Relaxed surfaces of La2Mn3Cu9P7 (P-6)

Miller indices refer to the conventional cell with roughly a = 9.6 Å, c = 3.9 Å. A slab's termination, or an adsorbate's site, needn't be the most stable one. Unless it was free, the lattice is the bulk crystal's, which may come from another functional.

A (21-31) slab (45 Cu, 10 La, 15 Mn and 35 P atoms, net moment 24.2 μB), relaxed in r2SCAN with the first 33 atoms held:
105
Lattice="10.3621 0 0 1.528 12.2629 0 0 0 26.9424" pbc="T T F"
P 7.276 5.838 11.455
P 3.84 3.791 11.622
Cu 6.177 7.989 11.562
Cu 2.741 5.995 11.67
P 8.252 0.355 11.791
P 10.319 3.507 12.707
P 4.35 0.128 12.804
Cu 3.62 8.222 12.879
P 9.688 8.737 12.85
Mn 10.542 6.255 12.957
P 2.518 10.337 13.023
Mn 7.427 10.155 13.059
La 1.518 1.014 13.248
Cu 8.345 4.684 13.348
Cu 7.913 7.317 13.331
Cu 2.189 4.144 13.352
Cu 6.529 0.647 13.544
Cu 4.499 2.401 13.526
Cu 8.798 1.829 13.619
La 5.237 5.538 13.662
Mn 10.363 11.164 13.72
P 5.813 8.492 13.898
Cu 4.714 10.644 14.005
P 2.377 6.445 14.065
Cu 1.277 8.65 14.113
P 6.789 3.01 14.235
P 2.887 2.783 15.247
P 8.856 6.161 15.151
Cu 2.157 10.877 15.323
P 8.225 11.392 15.294
Mn 9.079 8.909 15.401
Mn 4.436 0.547 15.503
P 9.889 0.729 15.467
P 4.375 10.559 7.758
P 2.06 3.599 8.014
P 8.878 7.06 7.952
P 5.4 5.136 8.169
La 6.031 7.981 8.25
Mn 2.909 0.991 8.272
Cu 6.477 3.12 8.306
Mn 10.36 5.003 8.327
Cu 0.417 2.177 8.654
Cu 6.382 11.249 8.653
Cu 2.488 11.496 8.677
La 8.116 0.256 8.827
Mn 2.969 5.841 8.805
Cu 11.019 7.63 8.76
Cu 2.94 8.906 8.798
Cu 9.057 9.198 8.836
P 8.729 3.15 8.893
P 5.301 1.195 9.02
Cu 7.662 5.33 8.968
Cu 4.107 3.378 9.099
P 11.217 9.956 9.107
P 1.356 0.848 10.29
P 7.367 9.798 10.255
Mn 1.633 3.664 10.549
Cu 5.11 5.615 10.462
P 0.781 6.121 10.501
P 3.986 7.701 10.542
Mn 8.906 7.37 10.605
Cu 3.685 1.51 10.872
Cu 9.333 4.631 10.873
La 4.535 10.606 10.871
Cu 9.725 2.049 10.965
Cu 9.507 10.268 11.13
Cu 1.415 11.348 11.129
Cu 7.455 12.064 11.059
La 6.658 2.919 11.224
Mn 1.462 8.546 11.217
La 10.422 3.648 15.669
Cu 11.131 6.761 15.807
Cu 6.894 7.382 15.849
Cu 6.483 9.928 15.767
Cu 5.095 3.188 15.947
Cu 2.999 5.063 15.962
La 3.754 8.219 16.033
Mn 7.45 1.522 16.106
Cu 7.409 4.451 16.061
Cu 1.645 1.033 16.443
P 4.322 11.143 16.367
Cu 10.202 11.379 16.542
P 11.217 9.074 16.596
P 5.375 5.635 16.751
P 5.197 1.692 17.832
P 7.369 8.869 17.815
Mn 7.609 11.54 17.792
Cu 9.624 1.257 17.86
Mn 2.973 3.103 17.851
P 1.505 5.372 17.896
Cu 3.401 0.335 18.086
P 8.448 3.446 18.111
La 9.003 6.352 18.066
Cu 9.511 9.61 18.085
Cu 5.305 9.915 18.118
Cu 1.73 7.657 18.201
Mn 6.067 3.927 18.315
Cu 3.676 6.026 18.321
Cu 5.73 7.377 18.335
Cu 10.741 3.485 18.618
Cu 7.281 1.514 18.715
La 2.261 10.825 18.675
P 1.445 1.459 18.823
P 9.822 11.752 18.928
P 3.778 8.334 19.142

A (10-10) slab (18 Cu, 4 La, 6 Mn and 14 P atoms, net moment 9.4 μB), relaxed in r2SCAN with the first 18 atoms held:
42
Lattice="3.8936 0 0 0 9.5954 0 0 0 30.9642" pbc="T T F"
Mn 0 7.967 12.13
Mn 0 1.458 12.316
P 1.947 3.425 12.265
Cu 1.947 9.397 13.638
P 1.947 7.043 13.822
La 0 4.782 14.084
Cu 1.947 2.256 14.371
P 0 0.864 14.712
Cu 0 7.991 14.833
Cu 1.947 6.301 16.131
P 1.947 3.883 16.183
Cu 0 2.535 16.5
La 1.947 9.584 16.859
P 0 7.296 17.164
Mn 0 4.915 17.799
Cu 1.947 2.873 18.314
Cu 1.947 6.884 18.632
P 0 1.392 18.693
P 1.947 8.539 7.854
Cu 1.947 1.282 8.079
Cu 0 7.464 8.425
La 1.947 4.856 8.547
P 0 2.561 8.622
Mn 0 0.182 9.498
Cu 1.947 7.735 10.081
Cu 1.947 2.13 10.366
P 0 6.144 10.378
Cu 0 3.768 10.849
P 1.947 0.029 11.346
Cu 1.947 5.806 11.728
Cu 0 8.583 19.26
P 1.947 4.778 19.615
Cu 1.947 1.115 20.162
Mn 0 3.187 20.371
Mn 0 6.159 20.602
P 1.947 8.293 20.554
Cu 1.947 4.528 21.917
La 0 9.567 22.33
P 1.947 2.202 22.358
Cu 1.947 6.895 22.392
Cu 0 3.39 22.906
P 0 5.788 23.025

A (12-31) slab (45 Cu, 10 La, 15 Mn and 35 P atoms, net moment 24 μB), relaxed in r2SCAN with the first 37 atoms held:
105
Lattice="10.3553 0 0 -1.529 12.2685 0 0 0 27.4457" pbc="T T F"
P 3.032 2.312 11.596
P 3.079 10.864 11.586
Cu 7.614 11.097 11.718
Mn 1.344 0.175 11.826
Mn 7.476 8.241 11.8
P -0.798 9.84 11.919
P 9.493 1.264 11.966
Cu 0.791 3.015 12.175
Cu 6.004 5.743 12.293
Cu 5.014 3.051 12.708
Cu 3.968 0.588 12.907
Cu -0.042 5.689 12.872
P 1.568 7.439 13.109
Mn 1.444 10.167 13.322
P 8.026 6.454 13.411
La 8.105 3.43 13.546
P 6.385 10.147 13.486
Cu -0.613 8.215 13.573
Cu 4.174 11.156 13.714
Cu 8.285 0.21 13.834
La 4.395 7.963 13.948
P 6.072 1.249 14.031
P 4.496 4.965 14.04
Cu 0.252 1.482 14.162
Mn 8.94 10.895 14.245
Mn 2.808 2.829 14.27
P 2.195 0.225 14.363
P 0.601 3.917 14.41
Cu 2.255 5.669 14.619
Cu 7.468 8.397 14.737
Cu 6.478 5.704 15.153
Cu 1.422 8.343 15.316
Cu 5.432 3.242 15.351
P 3.032 10.093 15.553
Mn 4.437 0.552 15.766
P 9.378 0.532 15.93
P -0.865 9.108 15.856
P 8.998 2.392 8.151
Cu 7.484 0.625 8.335
Cu 0.503 9.917 8.276
Cu -0.374 7.547 8.429
P 5.146 1.171 8.506
P 3.555 4.894 8.552
Mn 8.924 4.859 8.673
La 3.605 10.602 8.652
Cu 6.893 2.962 8.847
P 1.744 8.178 8.818
La 1.585 2.63 8.891
Cu 1.424 5.853 8.96
P -0.017 11.921 9.029
Cu 3.723 7.125 9.11
P 7.984 7.14 9.247
Mn 5.878 5.665 9.441
Cu 6.2 8.556 9.397
P 6.443 10.863 9.396
Mn 8.645 9.824 9.522
Cu 9.68 0.378 9.624
Cu 4.573 3.112 9.717
Cu 3.55 0.464 10.217
Cu 9.004 2.943 10.474
P 0.157 4.795 10.639
Cu 1.016 10.38 10.629
Mn 0.108 7.58 10.949
P 6.571 3.86 10.987
P 4.929 7.535 11.028
La 6.631 0.811 11.139
Cu 8.329 5.694 11.148
Cu 2.676 8.497 11.173
Cu 5.29 9.899 11.398
La 2.975 5.24 11.549
La 9.527 6.14 15.974
Cu 0.864 10.864 16.063
Cu 7.143 1.511 16.23
Cu 9.726 2.852 16.37
P 5.972 7.595 16.449
La 5.863 10.599 16.37
Mn 1.547 1.146 16.548
P 7.505 3.887 16.524
Cu 1.608 4.072 16.531
P 3.578 2.823 16.719
Mn 4.298 5.571 16.7
P 2.034 6.59 16.866
Cu 3.67 8.388 17.021
Cu 8.914 10.988 17.209
Cu 7.932 8.328 17.673
Cu 2.888 10.941 17.847
Cu 6.894 5.844 17.958
Mn 5.716 3.16 18.125
P 6.072 0.563 18.206
Cu 3.868 1.116 18.247
Cu 8.84 4.356 18.403
P 0.605 11.754 18.398
P 0.465 3.313 18.645
Cu 0.778 5.599 18.561
La 0.555 8.791 18.622
La 8.929 0.825 18.831
Mn 2.953 4.024 18.794
P 9.004 6.608 18.933
Cu 3.193 6.793 18.905
Mn 5.658 8.041 18.99
P 7.402 10.205 18.984
Cu 1.626 1.529 19.093
P 4.947 5.309 19.182
Cu 5.121 10.714 19.171
P 3.468 9.113 19.32

A (11-21) slab (36 Cu, 8 La, 12 Mn and 28 P atoms, net moment 19.2 μB), relaxed in r2SCAN with the first 31 atoms held:
84
Lattice="10.3553 0 0 -2.993 9.9205 0 0 0 28.3163" pbc="T T F"
Cu 5.014 1.456 12.103
Cu 2.71 7.095 12.052
Cu 6.004 4.168 12.364
Mn 7.476 6.71 12.502
Cu 5.292 8.346 12.493
Cu -0.042 3.973 12.911
P 3.079 9.305 12.94
La 8.105 1.618 13.008
P -0.798 8.231 13.01
Cu -2.741 9.498 13.125
Mn 2.808 0.857 13.561
P 8.026 4.581 13.623
P 1.568 5.61 13.572
P 4.496 2.984 13.865
P 0.601 1.877 13.965
Cu -0.613 6.248 14.213
La 4.395 5.912 14.514
Mn 1.444 8.202 14.451
Cu 2.255 3.523 14.599
P 6.385 8.142 14.605
Cu 5.432 0.991 14.711
Cu 6.478 3.426 15.125
Cu 4.174 9.064 15.075
Cu 7.468 6.138 15.386
Cu 9.749 0.395 15.516
Mn -1.416 8.68 15.524
Cu 1.422 5.943 15.934
P 3.659 0.28 16.033
P 7.536 1.354 15.963
La -0.786 3.588 16.03
Cu 1.716 1.548 16.148
P -1.174 9.123 7.596
La 1.647 1.959 8.449
P 3.585 4.253 8.529
Cu 7.27 9.226 8.722
Cu -0.634 7.238 8.817
Cu 0.448 9.383 9.208
Cu 1.471 5.138 9.276
Cu 4.537 2.421 9.566
Mn 5.9 4.856 9.644
Cu 3.687 6.317 9.63
P 1.623 7.4 9.726
P 8.027 6.293 9.979
La 3.603 9.597 10.001
Cu 8.86 2.056 10.116
Cu 6.125 7.539 10.216
P 6.608 2.608 10.498
P 0.115 3.633 10.457
Mn -1.639 8.783 10.736
P 3.092 1.019 10.82
P 6.438 9.823 10.76
Cu 8.281 4.317 11.16
Mn -0.071 6.2 11.262
Cu 0.791 1.545 11.547
La 2.9 3.907 11.585
P 4.889 6.188 11.609
Cu 0.992 8.891 11.689
Mn 4.224 2.813 16.55
P 3.059 7.608 16.528
P -0.939 6.554 16.751
P 5.943 4.977 16.87
P 1.982 3.859 17.001
Cu 0.956 8.207 17.239
Mn 6.008 0.148 17.456
Cu 3.635 5.578 17.542
Cu 6.789 2.872 17.615
P 0.505 0.223 17.736
La 5.868 7.873 17.744
Cu 8.707 1.107 18.118
Cu 7.948 5.22 18.076
Cu -1.283 8.251 18.285
Mn 3.009 0.692 18.456
Cu 0.685 2.414 18.456
Cu 3.071 3.568 19.001
P 4.899 2.202 19.066
P 8.922 3.363 19.13
Cu 2.906 7.777 19.069
La 0.644 5.605 19.201
Mn 5.55 4.583 19.306
P 0.589 8.476 19.629
P 4.46 9.545 19.613
Cu 5.192 0.112 19.915
P 3.561 5.691 19.918
Mn 7.154 1.957 20.047
